Relaxed point defects in TiGePt (F-43m)

Each is one defect in a periodic cell, named by the atoms that it adds and removes. Nearby atoms may have rearranged, and its site needn't be the most stable one. Unless it was free, the lattice is the bulk crystal's, which may come from another functional.

One Pt vacancy (Ge16Pt15Ti16, charge -2, atomic moments summing to 1.7 μB), relaxed in r2SCAN:
47
Lattice="-5.9472 5.9472 -5.9472 5.9472 5.9472 -5.9472 -5.9472 -5.9472 -5.9472" pbc="T T T"
Ti -3.165 6.127 -15.053
Pt -4.472 4.465 -13.39
Ge -5.974 2.974 -11.897
Ti -2.975 2.977 -11.902
Ti -5.949 5.942 -11.896
Ge -2.973 5.947 -11.923
Ge -8.966 0.05 -11.846
Ge 0.044 2.924 -11.847
Ti -11.711 0.172 -11.727
Pt -1.482 -1.482 -10.404
Pt -4.46 1.486 -10.411
Pt -1.482 4.455 -10.423
Ti 0.193 2.789 -9.108
Ge 0.044 0.048 -8.972
Ge -8.965 2.925 -8.972
Ge -2.971 -2.971 -8.895
Ge -8.918 -2.946 -8.921
Ge -5.975 0 -8.922
Ti -2.974 -0.003 -8.922
Ti -5.947 2.975 -8.922
Ge -2.945 2.975 -8.922
Ti -2.972 5.941 -8.927
Ge -0.003 5.919 -8.922
Ti 0 8.92 -8.92
Pt -7.429 -4.453 -7.433
Pt -4.471 -1.491 -7.434
Pt -7.441 1.497 -7.444
Pt -1.481 1.475 -7.444
Pt -4.451 4.463 -7.434
Pt 1.499 4.454 -7.443
Pt -1.491 7.425 -7.434
Ti -5.95 0.002 -5.957
Ti -2.971 2.971 -5.957
Ge -0.002 2.974 -5.977
Ti 0.001 5.943 -5.955
Ge -2.971 -0.026 -5.95
Ge -5.95 2.999 -5.95
Ti 2.974 2.977 -5.95
Ge 2.999 5.947 -5.95
Ti -3.16 -3.149 -5.777
Pt -1.493 -1.493 -4.456
Pt -4.46 1.486 -4.464
Pt 1.487 1.486 -4.463
Pt -1.492 4.465 -4.474
Ti -2.974 0 -2.973
Ti -0.001 2.978 -2.979
Ge -0.003 -0.002 -2.948

One Pt vacancy (Ge16Pt15Ti16, charge -3, atomic moments summing to 0.8 μB), relaxed in r2SCAN:
47
Lattice="-5.9472 5.9472 -5.9472 5.9472 5.9472 -5.9472 -5.9472 -5.9472 -5.9472" pbc="T T T"
Pt -7.433 4.458 -16.346
Ti -3.188 6.143 -15.061
Ti -5.943 2.976 -14.866
Pt -4.472 4.459 -13.385
Ge -5.977 2.974 -11.895
Ti -2.964 2.973 -11.898
Ti -5.945 5.942 -11.902
Ge -2.974 5.948 -11.925
Ge -0.005 8.946 -11.898
Ge -8.979 0.058 -11.84
Ti -11.683 0.191 -11.717
Pt -4.461 1.486 -10.412
Pt -1.488 4.463 -10.427
Ti 0.216 2.774 -9.115
Ge 0.059 0.058 -8.978
Ge 2.915 2.916 -8.978
Ti -5.944 -2.97 -8.921
Ge -2.971 -2.972 -8.894
Ge -8.916 -2.947 -8.92
Ge -5.977 -0.001 -8.923
Ti -2.963 0.002 -8.926
Ti -5.958 2.97 -8.927
Ge -2.944 2.975 -8.923
Ti -2.976 5.942 -8.922
Ge -0.004 5.921 -8.92
Ti 2.97 5.944 -8.919
Pt -7.43 -4.452 -7.435
Pt -4.47 -1.486 -7.438
Pt -7.442 1.498 -7.443
Pt -1.48 1.474 -7.443
Pt -4.453 4.457 -7.439
Pt 1.5 4.46 -7.438
Pt -1.491 7.424 -7.436
Ti -5.946 -0.001 -5.959
Ge -2.969 -0.025 -5.951
Ti -2.974 2.974 -5.959
Ge 0 2.973 -5.978
Ti 2.97 2.977 -5.955
Ti -0.009 5.946 -5.952
Ge -5.89 -3.031 -5.892
Ge 3.002 5.947 -5.948
Ti -3.187 -3.168 -5.768
Pt -1.488 -1.486 -4.451
Pt -4.46 1.487 -4.465
Pt 1.487 1.486 -4.462
Pt -1.485 4.456 -4.479
Ge -0.003 -0.001 -2.947

One Ge vacancy (Ge15Pt16Ti16, charge -2), relaxed in r2SCAN:
47
Lattice="-5.9472 5.9472 -5.9472 5.9472 5.9472 -5.9472 -5.9472 -5.9472 -5.9472" pbc="T T T"
Pt -7.437 1.495 -13.369
Pt -4.465 4.444 -13.381
Ti -2.967 8.914 -12.068
Ge -8.913 0.021 -11.873
Ge -5.956 2.968 -11.876
Ti -2.976 2.97 -11.902
Ge 0.01 2.989 -11.874
Ge -2.976 5.962 -11.914
Ti -8.914 2.979 -11.729
Pt -4.448 1.468 -10.424
Pt 1.436 1.453 -10.376
Pt -1.512 4.472 -10.415
Pt -1.49 10.4 -10.433
Ge -0.013 5.963 -8.955
Ti -8.913 0.013 -8.921
Ge -5.931 -0.015 -8.943
Ti -2.976 -0.019 -8.928
Ge -0.014 -0.013 -8.891
Ti -5.983 2.971 -8.925
Ge -2.998 2.974 -8.925
Ti -0.026 2.974 -8.926
Ti -2.976 5.965 -8.923
Ge -2.965 8.921 -8.93
Ti -0.013 8.921 -8.926
Pt -7.387 1.433 -7.455
Pt 1.438 4.491 -7.477
Pt -7.42 -4.445 -7.429
Pt -4.446 -1.503 -7.421
Pt -1.513 1.476 -7.435
Pt -4.449 4.478 -7.428
Ti 0.007 0.008 -5.955
Ge -5.958 2.979 -5.971
Ti -2.977 2.977 -5.953
Ge 0.013 2.959 -5.971
Ti 0.009 5.939 -5.962
Ge 2.98 5.926 -5.974
Ti -5.941 -5.942 -5.942
Ti -5.939 -0.009 -5.948
Ge -2.978 -0.014 -5.93
Pt -4.468 1.504 -4.472
Pt 1.499 1.5 -4.485
Pt -1.471 4.445 -4.477
Pt -1.44 -1.434 -4.447
Ti -2.966 -0.011 -2.983
Ge 0.017 0.018 -2.954
Ge -2.966 2.975 -2.98
Ti 0.021 2.974 -2.979

One Ge vacancy (Ge15Pt16Ti16, charge -4), relaxed in r2SCAN:
47
Lattice="-5.9472 5.9472 -5.9472 5.9472 5.9472 -5.9472 -5.9472 -5.9472 -5.9472" pbc="T T T"
Pt -7.439 1.493 -13.381
Pt -4.452 4.468 -13.394
Ti -5.979 0.03 -11.868
Ge -5.944 2.987 -11.897
Ti -2.974 2.973 -11.901
Ge -0.005 2.96 -11.898
Ge -2.958 5.95 -11.896
Ti -5.915 5.977 -11.928
Ti -8.92 2.973 -11.771
Pt -7.387 4.504 -10.455
Pt -7.438 -1.482 -10.407
Pt -4.462 1.492 -10.407
Pt -1.484 4.455 -10.406
Ge -5.946 0.004 -8.91
Ti -2.974 -0.001 -8.925
Ge -0.003 0.001 -8.935
Ti -8.918 0.127 -8.927
Ti -6.07 2.971 -8.927
Ge -2.973 2.974 -8.926
Ti 0.123 2.975 -8.927
Ge -5.946 5.947 -8.935
Ti -2.973 5.946 -8.925
Ge 0.004 5.945 -8.912
Ti 0.001 8.92 -8.925
Pt -4.454 -1.495 -7.432
Pt -7.387 1.443 -7.394
Pt -1.483 1.494 -7.446
Pt -4.465 4.453 -7.446
Pt 1.44 4.502 -7.394
Ti 2.973 2.973 -6.076
Ge -2.956 0.002 -5.95
Ge -5.947 2.963 -5.951
Ti -2.973 2.974 -5.955
Ge 0.002 2.985 -5.952
Ge -2.991 5.946 -5.951
Ge 2.957 5.946 -5.951
Ti -5.915 -0.031 -5.92
Pt -4.508 -4.505 -4.509
Pt -4.455 1.482 -4.459
Pt 1.493 1.493 -4.47
Pt 4.454 4.453 -4.471
Ti -2.976 -0.127 -2.979
Ge -2.974 2.976 -2.979
Ti 0 2.974 -2.978
Ge 2.974 2.975 -2.979
Pt -1.495 1.48 -1.5
Ti -0.034 -0.031 -0.034

One Ge vacancy (Ge15Pt16Ti16, charge -3, atomic moments summing to 0.8 μB), relaxed in r2SCAN:
47
Lattice="-5.9472 5.9472 -5.9472 5.9472 5.9472 -5.9472 -5.9472 -5.9472 -5.9472" pbc="T T T"
Pt -7.434 1.493 -13.375
Pt -4.455 4.455 -13.391
Ti -2.964 8.911 -12.035
Ge -8.921 0.014 -11.881
Ti -5.954 0.008 -11.893
Ge -5.95 2.981 -11.885
Ti -2.976 2.97 -11.902
Ge 0.003 2.984 -11.887
Ti -5.921 5.97 -11.92
Ge -2.967 5.954 -11.905
Pt -4.458 1.477 -10.419
Pt 1.431 1.456 -10.419
Pt -1.504 4.462 -10.409
Pt -4.447 7.446 -10.423
Pt -1.487 10.403 -10.425
Ge -5.937 -0.006 -8.923
Ti -2.976 -0.01 -8.929
Ge -0.009 -0.007 -8.908
Ti -8.91 0.082 -8.917
Ti -6.05 2.972 -8.925
Ge -3.001 2.974 -8.924
Ti 0.02 2.974 -8.926
Ti -2.976 5.957 -8.921
Ge -0.006 5.955 -8.938
Ge -2.964 8.922 -8.927
Ti -0.003 8.92 -8.926
Pt -4.446 -1.499 -7.429
Pt -7.387 1.435 -7.413
Pt -1.503 1.486 -7.441
Pt -4.459 4.469 -7.434
Pt 1.432 4.487 -7.435
Ge -5.951 2.968 -5.96
Ti -2.977 2.978 -5.953
Ge 0.005 2.964 -5.959
Ge 2.971 5.933 -5.967
Ti -5.921 -0.024 -5.931
Ge -2.966 -0.004 -5.94
Ti -2.964 -2.964 -5.814
Pt -1.44 -1.436 -4.489
Pt -4.457 1.492 -4.463
Pt -1.478 4.456 -4.468
Ti -2.965 -0.082 -2.987
Ge 0.011 0.01 -2.977
Ge -2.964 2.973 -2.978
Ti 0.014 2.974 -2.979
Pt -1.48 1.49 -1.49
Ti -0.01 -0.01 -0.013

One interstitial Ti atom (Ge16Pt16Ti17, charge +2), loosely relaxed in r2SCAN:
49
Lattice="-5.9472 5.9472 -5.9472 5.9472 5.9472 -5.9472 -5.9472 -5.9472 -5.9472" pbc="T T T"
Ge -5.913 5.907 -14.835
Pt -1.483 1.482 -13.375
Pt -4.482 4.482 -13.399
Ti -3.042 3.051 -11.974
Ti -5.949 0.006 -11.89
Ti -8.91 2.958 -11.888
Ge -5.965 2.976 -11.896
Ge -2.979 5.971 -11.897
Ti -0.011 5.959 -11.885
Ti -2.965 8.913 -11.89
Pt -10.419 1.466 -10.428
Pt -4.446 1.494 -10.418
Ti -1.478 1.497 -10.382
Pt -1.497 4.451 -10.421
Pt -1.477 10.413 -10.419
Ti -8.902 0.009 -8.939
Ge -5.95 0 -8.922
Ge -8.925 2.966 -8.924
Ti -5.966 2.958 -8.938
Ge -3.01 3.011 -8.885
Ti 0.064 3.04 -8.855
Ge -5.944 5.943 -8.938
Ge 0.004 5.948 -8.919
Ti -2.954 5.964 -8.938
Ge -2.971 8.914 -8.918
Ti -0.012 8.904 -8.933
Ti -3.04 -0.077 -8.85
Pt -4.439 4.44 -7.45
Pt -4.486 -1.512 -7.404
Pt -7.435 1.486 -7.441
Pt -1.492 1.48 -7.444
Pt 1.519 4.487 -7.403
Pt -1.482 7.431 -7.44
Ge -5.921 -2.945 -5.98
Ti -5.878 5.866 -6.027
Ge -2.947 5.938 -5.952
Ge 2.954 5.92 -5.975
Ge -2.978 -0.005 -5.929
Ti -0.019 0.015 -5.929
Ge -5.941 2.949 -5.948
Ti -2.952 2.953 -5.928
Ge 0.006 2.972 -5.94
Pt -1.492 -1.491 -4.46
Pt -4.459 1.483 -4.458
Pt 1.488 1.488 -4.46
Pt -1.478 4.456 -4.462
Ti -2.968 0.001 -2.978
Ge -2.972 2.974 -2.986
Ti -0.005 2.966 -2.983

One interstitial Ti atom (Ge16Pt16Ti17, charge -1, atomic moments summing to 0.9 μB), loosely relaxed in r2SCAN:
49
Lattice="-5.9472 5.9472 -5.9472 5.9472 5.9472 -5.9472 -5.9472 -5.9472 -5.9472" pbc="T T T"
Ge -5.941 5.927 -14.854
Pt -4.506 4.498 -13.419
Ti -3.019 3.04 -11.951
Ge -8.912 -0.001 -11.889
Ti -5.951 0.006 -11.888
Ti -8.919 2.969 -11.896
Ge -5.948 2.969 -11.885
Ti -5.946 5.944 -11.89
Ge -2.977 5.956 -11.893
Ti -2.971 8.907 -11.896
Pt -10.394 1.48 -10.416
Pt -4.467 1.486 -10.412
Ti -1.486 1.482 -10.414
Pt -1.479 4.49 -10.406
Pt -1.481 10.368 -10.418
Ge -8.917 -2.97 -8.922
Ti -3.014 -0.062 -8.866
Ti -8.92 -0.004 -8.926
Ge -5.944 0.005 -8.927
Ge -8.925 2.967 -8.926
Ti -5.956 2.963 -8.933
Ge -2.984 2.996 -8.902
Ti 0.036 3.036 -8.864
Ge -5.945 5.936 -8.933
Ti -2.965 5.96 -8.926
Ge 0.01 5.959 -8.91
Ge -2.977 8.913 -8.913
Ti 0.004 8.914 -8.919
Pt -4.419 4.424 -7.469
Pt -4.511 -1.527 -7.398
Pt -7.437 1.484 -7.441
Pt -1.481 1.489 -7.41
Pt 1.531 4.494 -7.402
Pt -1.485 7.432 -7.433
Ge -5.939 -2.955 -5.963
Ti -5.946 0.008 -5.95
Ge -5.941 2.954 -5.954
Ti -5.905 5.878 -6.008
Ge 2.962 5.924 -5.964
Ge -2.976 -0.007 -5.942
Ti -2.964 2.966 -5.935
Ge 0.009 2.981 -5.937
Pt -1.492 -1.49 -4.463
Pt -4.458 1.485 -4.462
Pt 1.485 1.485 -4.46
Pt -1.482 4.458 -4.463
Ti -2.969 0.001 -2.985
Ti 0.001 2.971 -2.981
Pt -1.479 1.478 -1.515

One interstitial Pt atom (Ge16Pt17Ti16, charge +3, atomic moments summing to 0.9 μB), relaxed in r2SCAN:
49
Lattice="-5.9472 5.9472 -5.9472 5.9472 5.9472 -5.9472 -5.9472 -5.9472 -5.9472" pbc="T T T"
Ge -5.908 5.866 -14.813
Pt -7.433 1.484 -13.363
Pt -4.459 4.464 -13.385
Pt -1.486 1.485 -13.346
Ge -8.929 0.003 -11.886
Ti -5.947 0.007 -11.884
Ti -8.919 2.961 -11.884
Ge -5.937 2.967 -11.887
Ti -3.017 3.064 -11.949
Ge -2.973 5.971 -11.899
Ti -2.978 8.894 -11.903
Pt -4.4 1.484 -10.409
Pt -1.486 1.49 -10.399
Pt 1.428 1.485 -10.408
Pt -7.432 4.453 -10.41
Pt -1.483 4.49 -10.412
Pt -1.488 10.376 -10.412
Ti -3.017 -0.094 -8.871
Ti -8.918 0.007 -8.934
Ge -5.936 0 -8.928
Ti -5.947 2.962 -8.934
Ge -3.01 3.053 -8.866
Ti 0.046 3.064 -8.87
Ti -2.978 5.971 -8.916
Ge 0.003 5.972 -8.916
Ge -2.973 8.893 -8.917
Ti 0.006 8.893 -8.917
Pt -7.432 1.485 -7.456
Pt -1.486 1.484 -7.469
Pt -4.459 -1.497 -7.438
Pt -4.46 4.452 -7.437
Pt 1.487 4.464 -7.438
Ge -5.906 -2.898 -6.003
Ti -5.939 0.023 -5.957
Ge -5.945 2.947 -5.95
Ti -5.902 5.853 -6.002
Ge 2.935 5.868 -6.003
Ge -2.966 -0.006 -5.95
Ti -0.001 -0.002 -5.938
Ti -2.97 2.97 -5.937
Ge -0.004 2.972 -5.949
Pt -4.444 1.483 -4.463
Pt 1.473 1.485 -4.463
Pt -1.486 4.462 -4.463
Ge -2.981 -2.978 -2.98
Ti -2.968 -0.001 -2.987
Ge -0.006 -0.001 -2.971
Ge -2.966 2.971 -2.972
Ti -0.002 2.97 -2.988

One interstitial Ge atom (Ge17Pt16Ti16, charge -2), loosely relaxed in r2SCAN:
49
Lattice="-5.9472 5.9472 -5.9472 5.9472 5.9472 -5.9472 -5.9472 -5.9472 -5.9472" pbc="T T T"
Pt -1.535 1.561 -13.408
Pt -4.489 4.446 -13.389
Pt -1.44 7.331 -13.301
Ti -8.922 2.922 -11.964
Ti -5.995 0.003 -11.892
Ge -5.975 2.955 -11.924
Ti -3 2.989 -11.893
Ge -0.027 2.958 -11.912
Ge -2.993 5.916 -11.902
Ti -0.007 5.907 -11.889
Ge -0.003 8.9 -11.877
Ge -3.035 0.06 -11.831
Ti -2.983 8.884 -11.766
Pt 1.296 1.315 -10.583
Pt -4.482 1.491 -10.404
Pt -1.484 4.43 -10.398
Pt -4.51 7.377 -10.405
Pt -1.536 -1.512 -10.329
Ge -8.77 2.488 -9.41
Ti -8.918 -0.064 -8.98
Ti -5.982 2.943 -8.955
Ge 2.915 8.943 -8.965
Ge -5.978 -0.028 -8.938
Ti -3.001 0.004 -8.904
Ge -0.023 -0.017 -8.935
Ge -2.968 2.958 -8.935
Ti 0.09 2.953 -8.946
Ti -2.986 5.907 -8.942
Ge 0.014 5.917 -8.929
Ti -0.023 8.899 -8.929
Ge 3.918 4.141 -7.743
Pt -4.493 -1.492 -7.45
Pt -1.48 1.498 -7.466
Pt -4.467 4.422 -7.471
Pt -1.5 7.389 -7.475
Pt 1.416 4.526 -7.371
Ge -2.992 -0.008 -5.979
Ti -0.006 0.007 -5.99
Ti -2.985 2.951 -5.987
Ge 0.015 2.965 -5.977
Ti 5.79 5.844 -6.05
Ge -3.011 5.896 -5.996
Pt -1.441 -1.408 -4.57
Pt -4.508 1.487 -4.518
Pt -1.499 4.419 -4.506
Ge -0.004 0.01 -2.995
Ti -2.981 0.123 -3.015
Ti -0.025 2.967 -2.996
Ge 2.913 2.927 -2.947

One interstitial Ge atom (Ge17Pt16Ti16, charge +1, atomic moments summing to 0.9 μB), relaxed in r2SCAN:
49
Lattice="-5.9472 5.9472 -5.9472 5.9472 5.9472 -5.9472 -5.9472 -5.9472 -5.9472" pbc="T T T"
Pt -7.44 4.451 -16.344
Pt -4.474 7.393 -16.341
Ge -8.927 2.962 -14.851
Ge -2.971 2.97 -14.853
Ti -2.984 5.916 -14.865
Ge -2.904 8.841 -14.77
Pt -4.469 4.449 -13.375
Pt -1.48 7.4 -13.356
Ti -8.857 2.866 -11.951
Ge -0.125 2.878 -11.96
Ge -2.973 -0.011 -11.875
Ge -5.956 2.969 -11.875
Ti -3.017 2.955 -11.892
Ti -5.932 5.934 -11.888
Ge -2.989 5.931 -11.885
Ti -0.03 5.97 -11.877
Ti -2.982 8.905 -11.858
Ge -0.016 8.925 -11.898
Ti -0.001 11.857 -11.89
Pt -4.469 1.469 -10.398
Pt -1.532 4.45 -10.399
Pt -7.428 4.46 -10.39
Pt -4.468 7.417 -10.397
Pt 1.48 7.477 -10.408
Ge -5.957 -0.012 -8.906
Ti -2.986 -0.018 -8.929
Ge -0.013 -0.014 -8.907
Ti -5.941 2.959 -8.918
Ge -2.987 2.959 -8.917
Ti -0.002 2.977 -8.907
Ti -2.986 5.935 -8.915
Ti 2.933 5.943 -8.91
Ge -0.041 5.965 -8.882
Ti 0 8.919 -8.918
Pt -1.464 1.507 -7.46
Pt -1.451 7.393 -7.459
Pt 4.425 7.388 -7.458
Pt -4.478 -1.489 -7.43
Pt -4.471 4.449 -7.439
Pt 1.485 4.441 -7.382
Ge -2.887 0.101 -6.014
Ti -2.979 2.999 -5.947
Ge -0.01 2.954 -5.927
Ge -2.972 5.923 -5.944
Ti 0.003 5.927 -5.931
Ge -4.354 -1.603 -4.618
Pt -1.485 4.447 -4.446
Ge -0.013 -0.012 -2.966
Ti 0.003 2.96 -2.981

Ti in place of one Pt atom (Ge16Pt15Ti17, charge -2), loosely relaxed in r2SCAN:
48
Lattice="-5.9472 5.9472 -5.9472 5.9472 5.9472 -5.9472 -5.9472 -5.9472 -5.9472" pbc="T T T"
Ge -2.995 2.993 -14.88
Ge -6.022 5.819 -14.747
Pt -4.467 4.399 -13.324
Ti -5.966 0.005 -11.888
Ge -2.955 0.02 -11.883
Ge -5.986 2.953 -11.871
Ti -2.944 2.975 -11.896
Ge -2.997 5.961 -11.914
Ge -9.014 0.065 -11.817
Ge 0.042 2.908 -11.825
Pt -4.459 1.483 -10.405
Pt -1.512 4.512 -10.427
Ti 1.291 1.332 -10.25
Ge 2.883 2.901 -8.987
Ti -5.957 -2.965 -8.922
Ge -2.993 -2.98 -8.9
Ti -8.868 0.009 -8.934
Ge -5.952 0.006 -8.924
Ti -2.993 -0.013 -8.912
Ti -5.967 2.966 -8.928
Ge -2.954 2.963 -8.94
Ti 0.008 3.1 -8.932
Ti 2.964 5.945 -8.926
Ti -2.986 5.952 -8.919
Ge -0.009 5.973 -8.917
Ti -0.021 8.893 -8.904
Pt -4.455 4.431 -7.486
Pt -4.491 -1.485 -7.437
Pt -7.416 1.502 -7.42
Pt -1.513 1.488 -7.414
Pt 1.494 4.512 -7.406
Pt -1.503 7.417 -7.433
Ti -5.939 5.95 -6.06
Ti -5.957 0.002 -5.958
Ti -2.973 2.995 -5.965
Ge 0.005 2.968 -5.967
Ti 2.971 2.987 -5.973
Ti -3.057 -3.027 -5.892
Ge -2.991 -0.019 -5.941
Ti -0.02 -0.019 -5.926
Ge -5.942 2.992 -5.944
Pt -4.469 1.493 -4.468
Pt 1.475 1.491 -4.468
Pt -1.468 4.443 -4.478
Pt 4.429 4.43 -4.468
Pt -1.502 -1.487 -4.445
Ge -0.01 0 -2.995
Pt -1.511 1.503 -1.536

Ti in place of one Pt atom (Ge16Pt15Ti17, charge -3, atomic moments summing to 0.9 μB), relaxed in r2SCAN:
48
Lattice="-5.9472 5.9472 -5.9472 5.9472 5.9472 -5.9472 -5.9472 -5.9472 -5.9472" pbc="T T T"
Ti -5.966 2.975 -14.856
Ge -2.999 2.984 -14.862
Ti -3.043 5.985 -14.905
Pt -4.495 4.426 -13.347
Pt -1.484 7.441 -13.348
Ti -11.858 0.03 -11.859
Ti -5.982 -0.007 -11.886
Ge -2.97 0.006 -11.873
Ge -5.986 2.96 -11.878
Ti -2.979 2.966 -11.889
Ge -0.006 2.954 -11.873
Ge -2.999 5.945 -11.901
Ti -0.018 5.936 -11.893
Ge -0.012 8.932 -11.881
Pt -4.479 1.479 -10.403
Pt -1.521 4.475 -10.417
Pt 1.469 7.43 -10.402
Ti 0.038 2.934 -8.955
Ti -5.966 -2.977 -8.91
Ge -2.995 -2.98 -8.901
Ge -5.987 0.005 -8.924
Ti -2.975 -0.006 -8.916
Ge 0.009 0.02 -8.936
Ti -5.983 2.961 -8.918
Ge -2.968 2.953 -8.926
Ge 2.939 2.964 -8.907
Ti -2.991 5.933 -8.915
Ge -0.01 5.926 -8.919
Ti 2.954 5.939 -8.91
Pt -4.5 -1.458 -7.464
Pt -4.464 4.418 -7.467
Pt -1.484 7.408 -7.457
Pt 4.425 7.44 -7.452
Pt -1.518 1.465 -7.411
Pt 1.486 4.489 -7.395
Ti -2.989 2.967 -5.95
Ge -0.01 2.96 -5.956
Ti -3.032 -3.001 -5.92
Ge -2.996 -0.017 -5.937
Ti -0.02 -0.014 -5.948
Ti 2.957 2.973 -5.942
Ge -3.007 5.934 -5.937
Ti -4.439 -4.438 -4.486
Pt 1.469 1.48 -4.452
Pt -1.483 4.425 -4.468
Pt -1.486 -1.466 -4.436
Pt 4.428 4.436 -4.443
Ge -0.012 -0.002 -2.951

Ti in place of one Ge atom (Ge15Pt16Ti17, charge -2, atomic moments summing to 1.7 μB), loosely relaxed in r2SCAN:
48
Lattice="-5.9472 5.9472 -5.9472 5.9472 5.9472 -5.9472 -5.9472 -5.9472 -5.9472" pbc="T T T"
Pt -4.462 4.458 -13.389
Ge -8.937 0.004 -11.894
Ti -5.98 0.03 -11.869
Ge -5.942 2.987 -11.898
Ti -2.975 2.973 -11.904
Ge -0.009 2.961 -11.899
Ti -5.914 5.978 -11.93
Ge -2.96 5.951 -11.901
Pt -4.453 1.486 -10.413
Pt 1.447 1.457 -10.44
Pt -7.395 4.489 -10.44
Pt -1.496 4.46 -10.413
Pt -1.487 10.405 -10.412
Ti -8.92 0.018 -8.925
Ge -5.942 0.002 -8.911
Ti -2.975 -0.003 -8.926
Ge -0.008 -0.002 -8.936
Ti -5.953 2.973 -8.925
Ge -2.976 2.976 -8.925
Ti 0.004 2.974 -8.925
Ti -2.974 5.949 -8.926
Ge -0.008 5.947 -8.911
Ge -5.941 5.95 -8.936
Ti -0.001 8.919 -8.925
Pt -4.461 -1.49 -7.439
Pt -7.395 1.458 -7.408
Pt -1.496 1.487 -7.439
Pt -4.453 4.461 -7.438
Pt 1.446 4.489 -7.409
Pt -1.488 7.437 -7.44
Ti -2.974 2.973 -5.951
Ti 2.973 2.973 -5.968
Ge 2.959 5.944 -5.954
Ti -2.974 -2.974 -5.932
Ti -5.915 -0.031 -5.921
Ge -2.958 -0.003 -5.946
Ge -5.942 2.962 -5.949
Ge -0.007 2.986 -5.95
Pt -4.462 1.487 -4.463
Pt 1.485 1.489 -4.465
Pt -1.487 4.46 -4.463
Ti -2.974 -2.974 -2.977
Ti -2.976 -0.018 -2.978
Ge -2.976 2.975 -2.979
Ti -0.001 2.975 -2.979
Ge 2.971 2.975 -2.979
Pt -1.488 1.488 -1.496
Ti -0.036 -0.032 -0.036

Ti in place of one Ge atom (Ge15Pt16Ti17, charge -4), loosely relaxed in r2SCAN:
48
Lattice="-5.9472 5.9472 -5.9472 5.9472 5.9472 -5.9472 -5.9472 -5.9472 -5.9472" pbc="T T T"
Pt -4.461 4.461 -13.39
Ge -8.94 0.005 -11.893
Ti -5.985 0.032 -11.868
Ge -5.939 2.988 -11.898
Ti -2.976 2.973 -11.905
Ge -0.01 2.96 -11.898
Ti -5.909 5.98 -11.933
Ge -2.959 5.952 -11.902
Pt 1.42 1.432 -10.465
Pt -7.367 4.516 -10.466
Pt -4.449 1.484 -10.415
Pt -1.5 4.46 -10.414
Pt -1.487 10.404 -10.414
Ge -5.938 0 -8.911
Ti -2.976 -0.004 -8.926
Ge -0.011 -0.002 -8.936
Ti -8.918 0.066 -8.925
Ti -5.99 2.969 -8.926
Ge -2.978 2.974 -8.925
Ti 0.039 2.977 -8.925
Ti -2.973 5.949 -8.926
Ge -5.938 5.952 -8.935
Ge -0.011 5.95 -8.913
Ti -0.001 8.919 -8.925
Pt -4.46 -1.492 -7.438
Pt -7.364 1.431 -7.38
Pt -1.5 1.486 -7.439
Pt -4.451 4.462 -7.438
Pt 1.416 4.515 -7.383
Pt -1.49 7.438 -7.438
Ti -2.974 2.974 -5.952
Ti 2.973 2.973 -6.016
Ge 2.958 5.942 -5.956
Ti 5.906 5.914 -5.986
Ti -2.973 -2.974 -5.883
Ti -5.909 -0.034 -5.919
Ge -2.957 -0.004 -5.947
Ge -5.937 2.963 -5.946
Ge -0.011 2.985 -5.948
Pt -4.46 1.485 -4.463
Pt 1.486 1.49 -4.467
Pt -1.489 4.462 -4.463
Ti -2.973 -2.974 -2.974
Ti -2.977 -0.065 -2.978
Ge -2.976 2.976 -2.979
Ti -0.002 2.976 -2.979
Ge 2.972 2.975 -2.981
Pt -1.488 1.487 -1.497

Ti in place of one Ge atom (Ge15Pt16Ti17, charge +1, atomic moments summing to 0.8 μB), relaxed in r2SCAN:
48
Lattice="-5.9472 5.9472 -5.9472 5.9472 5.9472 -5.9472 -5.9472 -5.9472 -5.9472" pbc="T T T"
Pt -7.412 4.474 -16.351
Pt -4.465 4.447 -13.378
Ti -8.912 2.979 -11.973
Ge -8.906 0.016 -11.882
Ge -5.95 2.973 -11.885
Ti -2.974 2.973 -11.898
Ti -5.943 5.947 -11.898
Ge -2.975 5.963 -11.909
Ti -2.964 8.921 -11.837
Pt -4.451 1.475 -10.424
Pt 1.509 1.527 -10.373
Pt -1.511 4.475 -10.424
Ti -8.911 -0.072 -8.92
Ge -5.95 0.013 -8.922
Ti -2.974 0.001 -8.925
Ge 0.007 0.01 -8.898
Ti -5.9 2.976 -8.923
Ge -2.995 2.977 -8.922
Ti -0.117 2.977 -8.921
Ti 2.938 2.966 -8.934
Ge -5.953 5.936 -8.928
Ge 0.008 5.941 -8.941
Ti -2.974 5.952 -8.925
Ge -2.967 8.925 -8.93
Ti 0.006 8.92 -8.926
Pt -4.466 -1.479 -7.451
Pt -7.489 1.534 -7.491
Pt 1.513 4.409 -7.489
Pt -1.467 7.425 -7.451
Pt -7.413 -4.451 -7.426
Pt -1.512 1.475 -7.424
Pt -4.449 4.477 -7.423
Ti -5.944 0.002 -5.953
Ge -5.951 2.971 -5.96
Ge 0.007 2.956 -5.956
Ti -5.944 5.945 -5.956
Ge 2.977 5.932 -5.964
Ti 0.008 5.951 -5.951
Ge -5.941 -2.946 -5.941
Ge -2.976 -0.013 -5.934
Ti -2.974 2.974 -5.949
Pt -4.467 1.494 -4.472
Pt 1.481 1.48 -4.457
Pt -1.465 4.45 -4.475
Pt -1.541 -1.54 -4.419
Ti -2.965 0.058 -2.977
Ge -2.966 2.969 -2.978
Ti 0.007 2.973 -2.979
